Relaxed structures: amorphous W73Pd14Ta13

A learned potential made each cell by melting and quenching, and DFT then relaxed it at 0 K.

A cell of the glass, with its volume free (Pd14Ta12W71), relaxed in r2SCAN:
97
Lattice="11.7019 0 0 0 11.7019 0 0 0 11.7019" pbc="T T T"
Ta 1.666 7.651 0.157
Pd 4.288 9.245 0.391
W 2.208 0.359 0.466
W 8.671 7.198 0.522
W 9.366 11.581 0.517
Ta 11.262 4.414 0.582
W 2.546 4.932 0.591
W 6.582 2.136 0.696
Ta 7.147 9.866 0.956
W 3.716 2.531 1.183
Pd 8.706 4.466 1.25
W 10.151 9.135 1.442
W 4.812 11.693 1.608
Pd 6.252 7.282 1.718
W 5.528 4.633 1.835
W 0.253 11.372 1.933
Ta 1.021 2.725 2.016
Pd 9.966 1.907 2.066
W 3.435 7.266 2.257
W 2.698 10.172 2.437
W 1.061 5.596 2.595
W 10.248 6.612 2.614
W 7.419 0.346 2.662
W 5.411 9.423 3.031
W 7.694 2.99 3.109
Pd 0.822 8.349 3.061
W 5.226 1.997 3.242
W 2.568 1.182 3.426
W 3.357 4.252 3.353
W 7.723 5.764 3.421
W 8.117 8.497 3.478
Pd 9.896 10.996 3.511
W 10.363 4.058 3.712
W 5.162 6.788 4.213
W 11.661 1.456 4.267
W 5.774 4.165 4.645
W 2.492 6.471 4.68
W 3.275 8.961 4.723
Ta 4.476 11.402 4.724
W 10.375 8.722 4.771
Ta 1.062 10.691 4.805
W 9.177 1.526 4.93
W 11.614 6.254 4.905
W 7.481 10.684 4.902
W 1.305 3.672 4.992
W 9.166 6.349 5.459
W 6.691 1.425 5.564
W 8.264 3.906 5.597
W 3.958 2.48 5.653
Pd 5.726 9.05 5.787
Pd 1.041 8.381 6.277
Pd 9.981 10.88 6.295
W 2.155 0.885 6.419
W 6.639 6.278 6.374
W 3.855 4.931 6.471
W 10.745 3.973 6.624
Pd 8.377 8.572 6.557
W 11.344 1.388 6.956
Ta 1.323 5.84 7.143
W 3.797 7.406 7.064
W 6.091 3.498 7.234
Ta 3.35 10.095 7.427
W 5.235 0.53 7.484
W 1.621 3.244 7.736
W 8.648 1.817 7.754
W 10.597 6.653 7.767
Ta 7.611 10.939 7.758
W 0.646 10.672 7.883
W 8.458 4.54 8.188
W 6.156 8.421 8.161
W 10.256 9.206 8.41
Pd 3.908 2.586 8.578
W 5.677 5.799 8.882
W 1.26 8.189 8.945
W 8.348 7.173 9.084
Pd 10.945 2.921 9.205
W 10.153 0.151 9.314
W 1.517 0.88 9.279
Ta 3.009 5.44 9.33
Pd 6.675 2.818 9.598
W 0.458 5.269 9.682
W 3.826 8.038 9.676
Pd 5.402 10.356 9.791
W 2.602 10.334 10.139
Ta 7.283 0.383 10.24
W 9.665 5.268 10.362
W 8.702 9.583 10.48
W 4.233 0.988 10.63
W 1.881 2.98 10.692
W 10.852 7.664 10.68
W 6.402 7.953 10.767
Ta 8.986 2.553 10.902
W 4.688 3.789 10.851
W 0.008 10.238 10.9
W 7.061 5.253 11.078
W 11.47 1.409 11.465
W 4.528 6.387 11.614

A cell of the glass, with its volume free (Pd14Ta14W75), relaxed in r2SCAN:
103
Lattice="11.9433 0 0 0 11.9433 0 0 0 11.9433" pbc="T T T"
W 0.318 0.478 0.022
W 11.106 9.988 0.076
W 7.59 0.968 0.213
W 2.963 2.265 0.159
W 0.432 3.265 0.177
W 10.039 7.68 0.305
W 9.977 4.844 0.449
W 8.355 9.903 0.614
W 0.562 5.849 0.654
W 7.745 6.496 0.719
W 5.72 8.166 0.789
W 7.473 3.737 0.974
W 10.073 2.361 1.089
W 5.209 5.028 1.092
W 3.067 11.771 1.077
W 5.276 1.923 1.507
W 3.136 6.63 1.47
W 3.343 9.234 1.622
Ta 5.928 10.888 1.588
Pd 0.789 8.202 1.701
W 10.155 11.865 1.742
W 2.664 4.042 2.05
Ta 0.901 10.703 2.393
W 0.794 1.554 2.458
W 10.658 6.433 2.697
W 10.35 9.193 2.666
Ta 7.854 1.69 2.816
W 11.797 4.043 2.826
W 7.912 8.478 2.875
W 3.331 1.659 3.171
W 8.884 4.276 3.204
W 6.929 6.075 3.165
W 8.151 11.024 3.252
Ta 5.734 3.687 3.521
W 1.452 6.124 3.519
Pd 5.298 8.581 3.459
Pd 4.329 6.037 3.808
Ta 3.939 10.987 3.766
W 10.301 1.821 3.986
W 2.587 8.5 4.131
Pd 5.867 0.831 4.217
Pd 10.997 11.24 4.323
Pd 2.935 3.834 4.616
W 11.839 8.23 4.553
Pd 1.655 11.809 4.747
W 0.624 2.257 5.242
Ta 9.692 6.687 5.291
W 10.181 3.987 5.448
Pd 7.157 7.803 5.424
Ta 6.394 10.357 5.389
W 7.843 2.691 5.543
Ta 9.382 9.55 5.51
W 8.611 0.255 5.649
Pd 0.75 5.072 5.734
W 7.255 5.124 5.701
Pd 3.727 1.115 5.934
W 4.588 7.932 5.956
W 5.116 3.46 6.303
W 3.562 5.666 6.439
W 0.658 10.143 6.432
Ta 3.484 10.27 6.538
Ta 1.656 7.594 6.647
W 11.135 0.506 6.81
W 6.268 0.762 6.975
W 2.418 3.326 7.12
W 10.857 8.733 7.601
W 1.627 0.701 7.686
Ta 11.668 3.258 7.698
Pd 11.226 6.103 7.718
W 8.907 4.703 7.815
W 6.086 6.262 7.817
W 8.478 7.429 7.789
W 9.055 1.845 7.906
W 6.434 9.322 7.91
W 8.633 10.798 7.978
W 6.742 3.322 8.285
W 4.049 7.865 8.605
W 4.348 1.771 8.674
Pd 4.544 11.032 8.744
W 1.904 9.483 8.8
W 4.296 4.601 8.887
W 1.984 5.98 8.891
Ta 11.66 10.91 9.328
W 7.025 0.891 9.488
W 1.997 2.855 9.585
W 11.537 1.707 9.811
W 11.892 7.797 9.817
Pd 11.761 4.732 10.031
W 9.625 6.261 10.032
W 9.434 9.223 9.985
W 2.419 0.174 10.22
Ta 7.057 7.877 10.236
W 7.225 5.131 10.291
Ta 8.988 3.031 10.391
W 6.863 10.452 10.511
W 9.503 0.077 10.66
W 4.857 6.427 10.804
W 5.746 3.03 10.898
Pd 2.422 7.577 11.006
W 4.302 9.705 11.054
W 4.971 0.439 11.19
W 2.677 4.839 11.248
W 1.6 9.925 11.452

A cell of the glass, with its volume free (Pd14Ta12W71), relaxed in r2SCAN:
97
Lattice="11.6945 0 0 0 11.6945 0 0 0 11.6945" pbc="T T T"
W 3.212 10.938 0.137
W 8.59 1.452 0.314
W 9.054 3.982 0.409
W 0.522 9.99 0.377
W 11.495 2.035 0.638
W 9.133 6.566 0.793
W 2.968 1.816 0.852
Pd 6.542 3.303 0.919
W 1.818 4.245 1.123
W 6.242 6.137 1.166
W 7.65 8.936 1.18
W 9.699 11.111 1.32
Ta 0.57 6.88 1.359
W 4.802 8.698 1.427
W 3.489 6.452 1.451
W 6.522 11.206 1.508
W 1.379 0.228 2.159
W 2.054 9.054 2.168
Pd 5.236 1.556 2.274
W 10.249 8.5 2.264
W 10.881 4.234 2.457
W 4.036 3.918 2.564
W 7.862 4.816 2.736
W 4.077 10.921 2.913
Pd 7.96 1.67 2.975
W 10.619 1.562 3.071
W 1.448 2.776 3.166
W 7.891 7.519 3.51
W 8.47 10.471 3.525
W 1.907 5.65 3.592
Ta 11.318 10.583 3.555
W 6.051 9.353 3.676
Ta 5.179 5.999 3.883
W 10.245 6.28 3.873
W 3.625 8.248 4.132
W 3.436 1.4 4.308
W 5.955 3.187 4.312
Pd 0.726 8.064 4.286
W 6.204 0.452 4.649
W 2.16 10.528 4.606
Ta 9.05 3.425 4.807
W 0.156 4.012 5.102
W 0.619 1.155 5.159
W 3.104 3.899 5.332
Pd 7.574 5.587 5.286
Ta 9.974 8.748 5.265
Ta 9.595 0.319 5.585
W 5.807 8.002 6.007
W 7.576 10.089 5.958
W 4.565 10.56 6.045
Pd 1.233 6.187 6.138
W 3.824 6.337 6.337
W 0.246 10.225 6.352
W 7.342 1.99 6.512
W 5.507 4.479 6.54
W 10.222 5.57 6.456
W 2.465 8.794 6.673
W 4.439 1.839 6.769
W 8.374 7.509 6.886
W 2.349 0.189 7.001
Ta 10.333 2.783 7.282
Pd 1.48 2.704 7.406
Pd 8.003 4.37 7.562
W 11.398 7.667 7.734
Pd 11.559 0.495 8.048
W 8.796 0.401 8.184
Ta 9.877 9.743 8.158
W 6.31 6.44 8.271
W 6.128 0.369 8.385
W 3.311 4.367 8.363
W 6.883 9.423 8.371
W 0.454 5.019 8.553
W 2.333 6.958 8.6
W 4.482 8.391 8.567
Pd 5.79 3.261 8.865
W 3.822 10.889 8.904
Ta 1.305 9.72 9.127
W 3.578 1.745 9.35
Ta 9.671 5.141 9.379
Pd 8.858 7.528 9.45
W 8.091 2.377 9.657
W 10.716 2.488 9.89
Pd 1.631 3.181 10.305
W 11.667 7.464 10.338
Pd 4.601 6.323 10.396
W 10.617 11.541 10.446
W 1.386 0.513 10.474
W 7.195 5.016 10.453
Ta 8.002 10.895 10.556
W 6.725 7.765 10.736
W 2.086 5.782 10.806
W 5.51 10.107 10.851
W 5.588 1.065 11.007
W 2.819 8.414 11.146
Ta 4.359 3.874 11.237
Pd 9.842 9.048 11.288
W 11.383 4.825 11.384

A cell of the glass, with its volume free (Pd14Ta14W75), relaxed in r2SCAN:
103
Lattice="11.949 0 0 0 11.949 0 0 0 11.949" pbc="T T T"
W 8.153 0.473 0.054
W 6.556 2.741 0.142
W 4.462 4.348 0.345
Ta 8.942 8.363 0.299
Pd 1.713 0.915 0.406
W 6.393 10.094 0.558
Ta 10.928 0.789 0.656
W 1.349 3.634 1.031
W 2.443 5.978 1.1
W 3.864 1.997 1.211
W 11.086 5.652 1.349
Pd 3.862 11.215 1.461
W 0.712 7.892 1.571
W 11.004 9.835 1.641
Ta 8.086 4.903 1.949
Ta 6.702 7.885 2.033
Ta 3.562 8.582 1.959
W 6.177 0.687 2.104
W 10.697 3.072 2.129
W 8.439 1.855 2.392
W 8.438 10.452 2.36
W 1.339 11.003 2.358
W 4.915 5.909 2.484
W 5.804 3.311 2.765
W 1.002 1.79 2.992
W 9.183 7.56 2.965
Ta 3.097 3.817 3.149
Pd 10.727 0.229 3.233
W 5.934 10.378 3.425
W 0.519 4.416 3.677
Ta 3.486 0.891 3.759
Pd 2.455 6.581 3.765
W 11.393 7.006 3.978
W 9.801 4.948 4.058
W 1.174 8.918 4.077
W 7.243 5.893 4.313
W 5.015 7.825 4.328
W 10.253 9.709 4.342
Pd 3.479 10.242 4.314
Ta 8.25 0.032 4.578
W 7.629 3.156 4.736
W 7.515 8.806 4.775
Pd 5.869 1.176 4.889
W 10.289 2.497 4.947
W 1.112 11.523 4.924
W 4.84 5.026 5.064
W 1.175 2.189 5.608
Pd 3.886 2.674 5.748
W 2.1 4.688 5.831
W 10.76 0.171 5.986
Pd 0.751 6.995 6.121
W 9.385 7.317 6.073
W 11.287 4.637 6.253
W 3.389 7.11 6.268
W 4.918 9.391 6.535
W 11.457 9.361 6.649
W 2.169 9.46 6.607
Pd 8.933 10.23 6.652
Ta 3.858 0.121 6.828
W 8.676 4.743 6.754
W 6.228 6.627 6.75
Pd 6.637 11.622 6.879
Ta 8.603 1.752 7.183
Pd 6.201 3.45 7.196
W 1.142 11.835 7.518
W 3.864 4.897 7.726
W 7.139 8.849 7.75
W 11.564 2.06 7.973
Pd 2.602 2.279 8.041
Ta 11.062 6.683 8.335
W 1.01 4.491 8.358
W 10.424 11.408 8.474
W 1.809 7.194 8.595
W 8.029 6.3 8.743
Ta 4.437 7.753 8.922
W 10.217 4.082 9.008
W 2.878 10.046 9.015
W 5.413 10.576 9.046
Ta 9.495 8.694 9.133
W 0.338 9.518 9.096
W 6.678 1.158 9.171
W 5.664 5.417 9.502
W 7.671 3.596 9.561
W 4.807 2.866 9.803
W 9.555 1.437 9.949
W 7.939 10.753 9.939
W 0.538 0.418 10.035
W 3.318 0.508 9.977
W 3.082 5.464 10.246
Ta 6.816 8.167 10.476
Pd 2.225 2.933 10.599
W 0.465 5.556 10.831
W 9.671 5.911 10.869
W 11.56 3.116 11.069
W 2.198 7.931 11.089
W 11.416 8.047 11.146
W 10.43 10.67 11.055
W 4.184 9.687 11.278
W 5.507 0.351 11.36
Pd 7.138 5.642 11.668
W 1.301 10.318 11.703
W 9.108 3.289 11.857
W 4.77 7.082 11.859

A cell of the glass, with its volume free (Pd14Ta12W71), relaxed in r2SCAN:
97
Lattice="11.7147 0 0 0 11.7147 0 0 0 11.7147" pbc="T T T"
W 4.045 6.864 0.01
W 7.151 11.553 0.132
W 2.077 11.41 0.2
W 9.337 1.875 0.505
W 4.265 3.686 0.542
W 6.305 5.356 0.832
W 11.501 10.623 1.003
W 0.22 1.817 1.086
Ta 1.736 4.338 1.303
W 10.561 4.354 1.301
W 8.702 6.545 1.282
Ta 6.183 8.188 1.693
W 4.301 10.56 1.691
W 2.836 1.806 1.835
Pd 1.962 7.137 1.771
W 9.097 10.043 1.915
Pd 5.573 1.547 2.039
W 7.92 3.74 2.161
W 7.902 0.853 2.427
W 10.989 7.693 2.403
W 1.807 9.597 2.357
W 4.115 5.918 2.489
Pd 10.439 0.51 2.861
W 1.373 0.189 3.235
Pd 6.487 10.392 3.192
W 9.61 5.359 3.546
W 4.146 8.388 3.513
Ta 0.292 2.887 3.642
Pd 5.54 3.72 3.587
Ta 6.733 6.04 3.617
W 2.99 3.519 3.739
W 8.683 8.209 3.689
W 0.975 5.517 3.888
W 11.193 9.868 3.99
Pd 4.01 0.844 4.1
W 9.302 2.522 4.066
W 1.716 8.004 4.454
Ta 8.668 11.128 4.829
Pd 6.596 1.418 4.899
W 3.818 5.733 5.063
W 10.887 7.205 5.066
Ta 6.512 8.479 5.193
W 2.315 10.508 5.266
W 7.523 3.908 5.406
W 11.254 0.389 5.456
Pd 4.972 10.522 5.475
W 2.028 1.601 5.633
W 10.486 4.266 5.788
W 8.366 6.418 5.876
W 1.49 4.141 6.064
W 4.38 3.188 6.18
W 3.993 7.975 6.428
W 9 9.034 6.451
W 8.848 1.818 6.608
W 5.9 5.717 6.809
W 1.632 6.863 6.773
Ta 0.006 9.267 6.814
W 7.068 11.614 7.047
W 4.122 0.807 7.169
W 1.17 0.015 7.61
W 10.448 6.653 7.566
W 11.311 2.274 7.669
W 3.389 5.126 7.855
Ta 9.961 11.313 7.919
Ta 6.638 8.111 7.987
Pd 6.742 3.172 8.069
W 9.492 4.04 8.231
W 2.413 9.273 8.171
Pd 4.936 10.045 8.184
W 2.077 2.584 8.275
Pd 0.516 4.93 8.459
W 7.842 5.859 8.564
W 9.628 8.648 9.09
W 4.099 7.343 9.162
W 5.909 0.586 9.319
W 0.669 7.571 9.287
W 7.622 10.35 9.272
W 4.374 2.719 9.362
W 2.993 0.029 9.46
Ta 8.675 1.622 9.459
W 0.324 10.145 9.725
W 5.534 5.007 9.868
W 0.026 0.906 10.142
W 2.626 4.996 10.331
Ta 10.006 6.185 10.317
Ta 11.189 3.455 10.492
W 6.733 7.128 10.573
W 8.326 4.32 10.901
W 9.626 11.006 10.856
Pd 2.173 2.402 10.951
W 4.863 9.747 10.973
W 6.554 2.58 11.234
W 2.332 8.862 11.158
W 4.454 0.858 11.524
Pd 8.023 8.97 11.534
Pd 0.554 6.152 11.558
W 10.709 8.437 11.593

A cell of the glass, with its volume free (Pd14Ta14W75), relaxed in r2SCAN:
103
Lattice="11.9486 0 0 0 11.9486 0 0 0 11.9486" pbc="T T T"
W 4.218 0.954 0.149
W 9.654 3.333 0.369
Pd 11.469 10.587 0.355
W 6.821 2.315 0.525
Pd 4.485 5.829 0.527
W 0.839 7.76 0.714
W 2.242 2.776 0.802
W 8.942 0.416 0.874
W 7.122 5.054 0.948
Pd 2.314 10.477 0.882
W 5.878 7.93 1.01
W 9.998 6.087 1.185
Ta 0.079 1.079 1.505
W 0.05 4.263 1.739
W 7.886 9.658 1.692
W 4.831 10.454 1.813
W 10.364 8.502 2.043
W 4.456 3.395 2.072
W 3.226 7.93 2.156
W 5.841 1.088 2.498
Ta 2.942 0.62 2.607
W 2.481 5.283 2.578
W 7.868 6.908 2.817
W 0.701 9.742 2.758
Pd 9.218 4.33 2.914
W 10.09 11.068 2.869
W 8.502 1.741 2.992
Pd 5.193 6.15 2.987
W 6.635 3.828 3.483
Pd 0.773 7.187 3.544
W 10.945 2.339 3.588
W 7.312 11.2 3.555
W 5.697 8.794 3.656
Ta 1.739 2.701 3.767
W 3.049 10.085 3.814
W 10.257 6.602 4.066
W 0.471 11.934 4.175
W 8.453 9.024 4.496
W 4.371 2.191 4.565
W 3.889 4.663 4.771
W 4.959 11.502 4.75
Ta 3.186 7.221 4.974
W 11.055 9.247 4.959
W 6.99 1.529 5.132
W 1.099 4.794 5.122
W 9.669 0.101 5.19
Pd 8.259 5.206 5.231
W 6.34 6.834 5.28
W 9.16 2.755 5.716
W 2.602 0.402 5.849
W 1.584 9.367 5.791
W 5.97 3.995 6.143
W 11.876 2.185 6.158
Pd 10.609 4.819 6.221
W 4.545 9.19 6.223
W 9.388 7.375 6.43
Pd 7.135 11.151 6.356
W 0.537 6.904 6.461
Ta 11.909 11.365 6.741
W 2.64 2.872 6.756
W 5.182 1.371 7.07
W 9.415 10.063 7.11
W 6.991 8.583 7.247
W 2.74 5.452 7.341
W 5.112 6.592 7.474
Ta 9.701 0.796 7.878
W 7.5 2.451 7.902
Pd 7.816 5.421 7.998
Ta 11.712 8.762 8
W 0.466 4.317 8.105
W 2.869 8.251 8.086
W 4.97 10.916 8.099
Pd 2.011 10.858 8.256
W 10.586 6.229 8.53
W 0.589 1.475 8.585
Ta 5.026 3.877 8.584
W 3.309 1.193 8.917
W 8.824 8.248 9.085
W 7.568 10.831 9.052
Ta 10.012 3.396 9.196
W 11.174 10.843 9.44
W 1.282 6.815 9.494
Ta 5.655 8.693 9.632
W 5.744 1.222 9.819
Ta 2.396 3.665 9.753
W 3.87 6.174 9.822
W 8.215 1.138 10.287
W 7.302 3.655 10.32
W 6.391 6.189 10.305
W 3.718 10.844 10.432
W 1.268 9.464 10.467
W 8.963 5.712 10.584
Pd 10.67 0.956 10.843
W 1.476 0.394 10.891
Ta 10.824 8.089 10.906
W 11.523 5.401 11.008
W 0.237 2.951 11.111
Pd 9.06 10.243 11.146
W 4.676 3.544 11.254
Ta 3.51 8.31 11.442
Pd 2.038 5.392 11.83
Ta 6.497 11.198 11.784
W 8.23 7.807 11.927
